Relaxed surfaces of Ca6Al7O16F (I-42d)

Miller indices refer to the conventional cell with roughly a = 12.2 Å, c = 11.9 Å. A slab's termination, or an adsorbate's site, needn't be the most stable one. Unless it was free, the lattice is the bulk crystal's, which may come from another functional.

A (310) slab (42 Al, 36 Ca, 6 F and 96 O atoms), relaxed in r2SCAN with the first 79 atoms held:
180
Lattice="11.802 0 0 -5.901 19.0269 0 0 0 28.4119" pbc="T T F"
O 9.583 1.899 11.778
O 6.913 0.309 11.902
Al 1.475 9.042 11.869
Ca 4.426 13.633 11.909
Al -1.475 13.809 11.85
Al 7.589 12.08 12.147
O 2.627 2.04 12.153
O 7.84 6.783 12.298
O 5.08 15.991 12.389
Al 10.539 3.173 12.451
O 9.863 4.79 12.454
O 0.821 10.524 12.512
Al 4.213 2.671 12.618
Al 1.263 12.247 12.649
O -2.129 15.212 12.649
Ca -4.426 15.652 12.67
O 6.633 13.382 12.763
Ca -1.475 10.804 12.852
O -0.323 12.997 12.875
O -1.012 17.647 12.973
F 0 0 13.282
Ca 2.292 0 13.282
Al 5.901 0 13.282
Ca 9.51 0 13.282
O 2.129 8.243 13.272
O 8.03 10.784 13.291
O 4.889 1.38 13.59
O 5.578 6.029 13.688
Ca 4.426 8.223 13.712
O 0.732 5.644 13.801
Ca 1.475 3.375 13.894
O 3.772 3.815 13.914
Al 7.164 6.78 13.914
Al -1.688 16.356 13.946
O 6.722 8.503 14.051
O 3.962 14.237 14.11
Al 4.638 15.854 14.113
O -0.821 3.036 14.174
O 1.939 12.244 14.266
Al 1.688 6.947 14.416
O -3.274 16.987 14.41
Al 4.426 5.218 14.713
Ca -1.475 5.394 14.655
Al 7.376 9.984 14.695
O 1.012 18.718 14.661
O 3.682 17.128 14.786
Ca 1.475 10.043 14.871
O 6.224 15.628 14.863
O 3.274 6.482 15.047
O -0.732 10.897 15.121
O 2.219 1.504 15.181
O 8.12 6.107 15.188
F -2.951 13.319 15.184
Ca -0.658 13.319 15.184
Al 2.951 13.319 15.184
Ca 6.559 13.319 15.184
O -0.732 15.741 15.248
O 9.175 1.128 15.322
O 6.224 11.01 15.506
Ca 1.475 16.595 15.498
O 3.682 9.51 15.583
Ca 4.426 2.216 15.714
Al 10.327 2.392 15.655
O 1.012 7.919 15.708
Al -4.426 16.653 15.674
Al 7.589 0.664 15.953
O 8.528 9.651 15.959
O 1.939 14.393 16.103
O 5.08 4.575 16.195
Al 4.638 10.784 16.256
O 3.962 12.4 16.259
O -5.08 18.135 16.318
Al -1.688 10.282 16.423
Al 1.263 0.831 16.455
O 9.673 3.796 16.455
Ca 7.376 4.236 16.475
O 6.633 1.966 16.568
O -0.323 1.581 16.681
Ca 4.426 18.415 16.657
O 5.712 12.848 8.414
O 2.55 13.328 8.477
Al 4.18 13.505 9.013
O 5.297 9.79 9.153
O 8.048 0.636 9.499
F -0.26 11.075 9.463
Al 5.711 11.474 9.496
Ca -2.377 11.482 9.669
Ca 2.028 11.579 9.675
F 2.098 3.642 9.796
Ca 1.355 14.765 9.874
O 5.57 17.554 9.905
Ca 10.138 0.597 9.958
O 4.106 15 10.036
O 0.857 0.999 10.165
O 0.739 16.952 10.159
Al 4.302 9.113 10.338
O 4.276 12.07 10.325
O -1.827 6.536 10.396
O -0.886 14.437 10.352
Al -4.839 18.344 10.428
O 7.639 4.625 10.559
O 2.632 9.389 10.592
O 7.088 11.25 10.639
Al 1.668 18.35 10.565
Al -1.356 8.138 10.66
Ca 7.305 2.355 10.82
Al 4.454 16.54 10.82
Al 1.523 2.454 10.853
O -2.326 9.493 10.896
Ca -1.316 16.662 10.868
O 3.277 17.799 11.213
Al 8.775 5.617 11.328
O 0.228 7.99 11.251
O -3.637 17.585 11.336
Ca 5.775 5.458 11.361
O 2.047 13.069 11.389
O 5.253 3.36 11.462
Ca 0.142 5.666 11.531
O 5.102 8.118 11.477
Ca 7.271 9.01 11.631
O -2.59 12.484 11.599
O 0.327 3.418 11.729
O -1.125 6.328 16.723
O -3.732 15.84 17.02
Al 0.005 7.612 17.103
Ca 8.648 7.644 17.079
Ca 3.188 7.641 17.162
O 2.151 18.443 17.185
O -1.07 8.944 17.376
O -0.359 13.667 17.491
Ca -1.552 15.653 17.485
O 6.565 13.23 17.555
Al 10.144 4.97 17.727
Ca 7.384 11.114 17.709
O -2.128 11.433 17.682
Al 1.261 14.321 17.725
O 3.812 2.884 17.841
F 6.456 6.951 17.811
Al 4.57 4.445 17.901
O 5.178 10.452 17.918
O 0.872 16.102 17.932
O 1.844 0.825 18.145
Al -4.372 14.592 18.232
O 8.569 5.525 18.262
O 1.118 7.293 18.375
Al 1.239 17.657 18.401
Ca 4.367 13.063 18.548
O 3.736 5.779 18.589
Al -1.518 12.85 18.589
Ca -4.193 17.468 18.644
O 6.206 4.248 18.678
O -2.761 14.063 18.747
O -0.502 4.446 18.834
Ca 6.82 2.012 18.912
O 2.232 13.638 18.921
O -1.948 17.403 18.923
F 9.046 1.84 19.007
Al 2.856 2.016 19.042
Ca -0.252 2.348 19.011
Al 7.039 5.75 19.009
O 3.277 8.726 19.143
O 8.242 9.057 19.102
O 6.445 15.718 19.124
Ca -1.335 10.011 19.527
Al 4.394 10.06 19.457
O 0.551 18.737 19.513
Ca 1.521 5.224 19.567
Al -1.187 18.702 19.623
Al 1.669 8.252 19.815
O 4.167 1.219 19.948
O 1.699 2.977 19.862
O -0.742 12.109 19.925
Al 6.977 8.397 20.001
O 3.725 11.51 20.035
O 0.726 9.635 20.133
Ca 1.494 11.832 20.16
O 6.775 6.713 20.404
Ca 4.248 7.078 20.473
O 5.543 9.148 20.464
O 2.13 6.954 20.89

A (110) slab (28 Al, 24 Ca, 4 F and 64 O atoms), relaxed in r2SCAN with the first 80 atoms held:
120
Lattice="10.355 0 0 -3.6294 9.6981 0 0 0 34.2405" pbc="T T F"
O 3.902 1.775 11.765
Al 6.834 4.237 11.792
O 8.532 3.855 11.879
Ca -0.266 9.161 11.923
O 6.439 5.913 12.059
O 6.429 8.673 12.11
Al -0.757 2.579 12.527
O 0.781 3.443 12.66
O -1.393 7.257 12.798
Al 7.233 7.292 12.831
Al 2.056 7.292 12.901
O 3.784 7.257 12.933
O 5.958 3.443 13.071
Al 4.42 2.579 13.205
O 1.252 8.673 13.621
O 1.262 5.913 13.673
Ca 4.912 9.161 13.809
O 3.355 3.855 13.853
Al 1.657 4.237 13.94
O 9.079 1.775 13.967
Ca 4.994 5.513 14.031
O 6.449 7.299 14.433
O 4.627 1.613 14.652
Al 5.178 0 14.993
Ca 7.234 2.965 14.993
F -1.815 4.849 14.993
Ca -0.508 6.733 14.993
O 6.881 0.049 15.334
O 1.213 3.749 15.553
Ca 0.05 1.76 15.955
O 5.473 4.276 16.019
Al 6.75 7.886 16.046
O 5.798 9.342 16.133
Ca 3.495 2.962 16.177
O -1.897 8.103 16.313
O 0.691 9.061 16.365
Al 7.859 0.195 16.781
O 8.128 1.938 16.915
O 2.108 1.238 17.053
Al -0.883 9.33 17.085
Al 0.931 4.481 17.155
O 0.293 6.088 17.188
O 6.313 6.787 17.326
Al 6.044 5.044 17.459
O -0.082 3.254 17.927
O 2.506 4.212 17.876
O 7.612 4.493 18.107
Ca 1.681 7.811 18.063
Al 8.565 3.037 18.194
O 3.658 9.126 18.221
Ca -1.764 6.61 18.286
O -0.602 8.598 18.688
O 5.067 4.898 18.907
F 0 0 19.248
Ca 1.306 1.884 19.248
Al 3.363 4.849 19.248
Ca 5.419 7.814 19.248
O 2.812 6.462 19.588
O 8.264 2.45 19.807
Ca 6.809 0.664 20.209
O 7.265 6.624 20.274
Al -0.158 9.086 20.301
Ca 6.726 4.312 20.432
O 1.54 8.704 20.388
O 3.076 1.064 20.568
O 3.066 3.824 20.619
Al 2.605 7.428 21.036
O 4.144 8.292 21.169
Al 3.87 2.443 21.34
O 5.599 2.408 21.308
O 0.421 2.408 21.442
Al 9.048 2.443 21.41
O -1.034 8.292 21.58
Al -2.572 7.428 21.714
O 8.244 3.824 22.13
O 8.254 1.064 22.182
Ca 1.549 4.312 22.318
O 6.717 8.704 22.362
Al 5.02 9.086 22.449
O 2.087 6.624 22.476
O 2.973 1.77 8.86
Al 2.757 0.101 9.081
O 0.239 8.505 9.101
O 6.797 1.039 9.168
O 2.945 7.594 9.245
Al 3.687 9.134 9.223
Ca 8.262 2.673 9.665
O 0.823 5.394 9.749
Al 1.267 7.122 9.65
O 5.322 8.863 9.657
Ca 4.957 2.315 9.799
O 6.513 3.802 10.149
O -2.141 9.463 10.164
Ca 1.952 3.341 10.4
F 3.761 4.585 10.563
Al 6.563 9.615 10.672
Ca 4.646 6.684 10.769
O -0.569 1.616 11.008
O 1.223 7.449 11.38
Ca -0.249 5.589 11.766
Ca 1.566 0.74 22.475
O 3.038 2.6 22.861
O -2.383 6.465 23.232
Ca 6.461 1.835 23.471
Al 8.377 4.766 23.569
F 1.946 9.434 23.677
Ca 0.138 8.19 23.841
O -0.326 4.614 24.076
O 4.698 8.651 24.092
Ca 3.143 7.164 24.442
O 2.638 0.545 24.492
Al 3.082 2.273 24.59
O 7.136 4.014 24.584
Ca 6.447 7.522 24.575
O 4.76 2.745 24.996
Al 5.502 4.285 25.018
O 2.054 3.656 25.14
O 4.982 5.888 25.072
Al 0.942 4.95 25.16
O 1.158 6.619 25.381

A (101) slab (28 Al, 24 Ca, 4 F and 64 O atoms), relaxed in r2SCAN with the first 67 atoms held:
120
Lattice="10.355 0 0 -3.3628 9.7938 0 0 0 32.6634" pbc="T T F"
O -0.553 3.212 11.731
Ca 8.032 1.659 11.789
Al 4.936 0.173 12.27
F 1.548 6.288 12.259
O -1.52 7.463 12.27
O 3.281 9.627 12.326
Ca 8.357 5.123 12.36
O 4.624 4.614 12.53
O 4.635 1.865 12.558
Al 4.294 8.349 13.01
O 5.869 9.108 13.133
Al 0.241 3.199 13.311
O 1.969 3.189 13.265
Al 5.419 3.26 13.346
O 7.147 3.306 13.331
O 0.62 9.17 13.492
Al -0.948 8.334 13.649
Ca 2.854 5.355 13.896
O -0.543 4.589 14.111
O -0.563 1.89 14.154
O -1.926 9.663 14.24
Al 10.088 0.19 14.366
O 3.656 7.581 14.422
Ca 3.097 1.485 14.485
O 4.615 3.203 14.902
O -0.679 7.355 15.098
Ca 8.275 3.124 15.419
Al -0.242 5.699 15.419
Ca 1.598 8.277 15.419
O 1.466 5.824 15.74
O 6.175 9.482 15.936
O 3.635 0.203 16.416
Ca 5.043 7.489 16.353
Al 4.911 3.887 16.472
O 4.054 5.394 16.598
O 6.615 4.159 16.684
O -1.195 5.054 16.727
Ca -1.573 8.516 16.942
Al 2.48 5.887 17.188
O 2.761 7.642 17.346
Al 9.331 0.467 17.492
O 8.813 2.116 17.507
Al 7.592 5.344 17.527
O 7.021 6.975 17.573
O 4.36 2.792 17.705
Al 4.154 1.056 17.828
O 0.514 0.156 18.308
O 4.903 9.066 18.28
O 5.692 0.513 18.512
Ca -0.216 3.851 18.478
O 1.841 5.063 18.568
F -0.267 7.583 18.579
Al 3.205 8.801 18.568
Ca 6.967 2.419 19.049
O 7.861 4.597 19.107
O 3.088 0.987 19.257
Al 1.39 0.874 19.632
Ca 3.229 3.449 19.632
Ca 6.542 8.09 19.632
O 0.946 2.517 20.007
Ca 1.04 6.651 20.215
O 2.81 8.204 20.157
F 8.274 1.486 20.685
O 5.206 2.661 20.696
Al 8.298 5.165 20.696
Ca 4.727 0.321 20.786
O -0.349 4.825 20.752
O 2.914 4.433 7.524
O 0.466 0.334 7.868
Ca 1.757 2.666 7.994
Ca 4.986 3.76 8.148
O 6.903 4.665 8.289
Al -1.903 8.786 8.258
O -0.262 9.083 8.279
F 5.78 0.409 8.49
Al 9.59 0.979 8.874
O -0.521 2.644 8.904
Al 2.599 5.32 9.001
Al 4.151 0.376 9.126
O 7.76 7.5 9.091
O 3.587 2.007 9.177
O 2.117 6.938 9.268
Al 7.627 5.724 9.379
O 1.502 4.133 9.839
O 4.107 4.948 9.906
Ca 3.353 8.581 9.994
O 8.721 0.154 10.056
Al -0.188 3.859 10.124
O -1.127 5.321 10.078
Ca 0.318 7.148 10.634
O 1.126 9.407 10.671
O 6.707 5.82 10.93
Ca 3.134 3.172 11.237
Al 4.989 5.682 11.204
Ca 6.854 8.141 11.292
O 4.576 7.345 11.558
O 7.997 6.855 20.925
O -2.361 9.567 20.899
Al 0.615 3.486 21.456
O 2.201 4.314 21.595
O 5.302 8.061 21.627
O 0.147 8.29 21.69
Al -1.588 8.249 21.79
Al 3.593 8.247 21.753
O 7.372 4.397 21.977
Al 5.829 3.452 22.143
Al 3.247 5.283 22.489
O 2.764 9.589 22.465
Ca 9.804 0.307 22.638
O 4.853 4.863 22.67
O 2.777 6.897 22.659
O 0.011 2.625 22.781
Ca 6.513 6.599 22.807
O -2.427 8.221 23.3
O 6.164 2.459 23.503
Ca 8.411 2.961 23.658
Ca 1.181 8.326 23.764
Al 6.499 0.768 23.951
O 8.238 0.854 24.086
O 2.043 9.746 25.002

A (100) slab (28 Al, 24 Ca, 4 F and 64 O atoms), relaxed in r2SCAN with the first 47 atoms held:
120
Lattice="11.802 0 0 0 12.0337 0 0 0 26.8681" pbc="T T F"
O 8.03 7.823 11.441
O 6.722 10.227 11.441
Al 1.263 6.232 11.587
Al 1.688 11.819 11.587
Ca 10.327 1.334 11.852
Al 4.426 1.519 11.852
Al 10.327 4.498 11.852
Ca 4.426 4.683 11.852
Ca 10.327 7.665 11.852
Ca 4.426 10.386 11.852
Al 7.589 6.232 12.117
Al 7.164 11.819 12.117
O 0.821 7.823 12.263
O 2.129 10.227 12.263
O 5.578 0.425 12.568
O 0.732 0.826 12.583
O 2.219 5.191 12.583
O 9.175 5.591 12.568
O 3.772 2.598 13.054
O 10.981 3.419 13.054
Ca 1.475 3.008 13.212
Al 1.475 9.025 13.341
Ca 7.376 9.025 13.527
O 6.913 6.746 13.649
O 7.84 11.305 13.649
O 9.583 8.294 14.034
O 5.169 9.756 14.034
O 9.863 1.211 14.131
O 4.889 4.806 14.131
O 2.627 8.309 14.435
O 0.323 9.741 14.435
Al 10.539 2.744 14.645
Al 4.213 3.273 14.645
Ca 0.658 0 14.86
F 2.951 0 14.86
Ca 5.243 0 14.86
Al 8.852 0 14.86
F 0 6.017 14.86
Ca 2.292 6.017 14.86
Al 5.901 6.017 14.86
Ca 9.51 6.017 14.86
Al 4.213 8.761 15.075
Al 10.539 9.29 15.075
O 0.323 2.292 15.286
O 2.627 3.724 15.286
O 4.889 7.228 15.589
O 9.863 10.822 15.589
Ca 1.475 3.008 7.658
O 1.35 0.733 7.918
O 1.6 5.284 7.918
O 3.905 7.241 8.049
O 10.848 10.809 8.049
O 3.582 2.358 8.227
O 11.171 3.659 8.227
O 8.479 2.169 8.534
O 6.273 3.848 8.534
Ca 3.467 0.209 8.749
Ca 11.285 5.808 8.749
Al 2.888 6.021 8.8
F 8.955 6.119 8.821
F 5.798 11.932 8.821
Al 0.063 12.03 8.8
Ca 8.021 0.069 8.938
Ca 6.732 5.948 8.938
Al 4.54 8.508 8.952
Al 10.213 9.543 8.952
Al 10.063 2.679 9.072
Al 4.69 3.338 9.072
O 6.172 8.226 9.369
O 8.581 9.825 9.369
O 10.752 1.131 9.571
O 4.001 4.885 9.571
O 11.088 8.289 9.682
O 3.664 9.761 9.682
O 2.105 6.823 10.174
Ca 1.475 9.025 10.169
O 0.846 11.228 10.174
Al 7.376 9.025 10.337
Ca 7.376 3.008 10.371
O 5.082 2.636 10.701
O 9.67 3.381 10.701
O 3.267 0.421 11.138
O 8.122 0.81 11.144
O 6.631 5.207 11.144
O 11.486 5.596 11.138
O 5.163 2.283 15.708
O 9.59 3.734 15.708
O 7.845 0.764 16.076
Ca 7.376 3.008 16.13
O 6.908 5.253 16.076
Al 1.475 3.008 16.388
Ca 1.475 9.025 16.475
O 11.012 8.542 16.641
O 3.741 9.509 16.641
O 9.19 6.374 17.151
O 2.28 6.852 17.211
O 0.671 11.199 17.211
O 5.562 11.676 17.151
O 2.162 1.785 17.434
O 0.788 4.232 17.434
Al 7.187 0.195 17.601
Al 7.565 5.822 17.601
Ca 4.492 1.595 17.731
Ca 10.26 4.422 17.731
Al 1.924 0.128 17.775
Al 1.026 5.889 17.775
Ca 4.582 7.494 17.871
Al 10.263 7.558 17.919
Al 4.49 10.493 17.919
Ca 10.17 10.556 17.871
O 6.727 1.805 18.345
O 8.026 4.211 18.345
O 6.636 6.929 18.487
O 8.117 11.121 18.487
O 11.425 6.385 18.56
O 3.328 11.665 18.56
O 9.568 8.703 18.963
O 5.184 9.347 18.963
Ca 7.376 9.025 19.2
Al 7.376 3.008 19.421
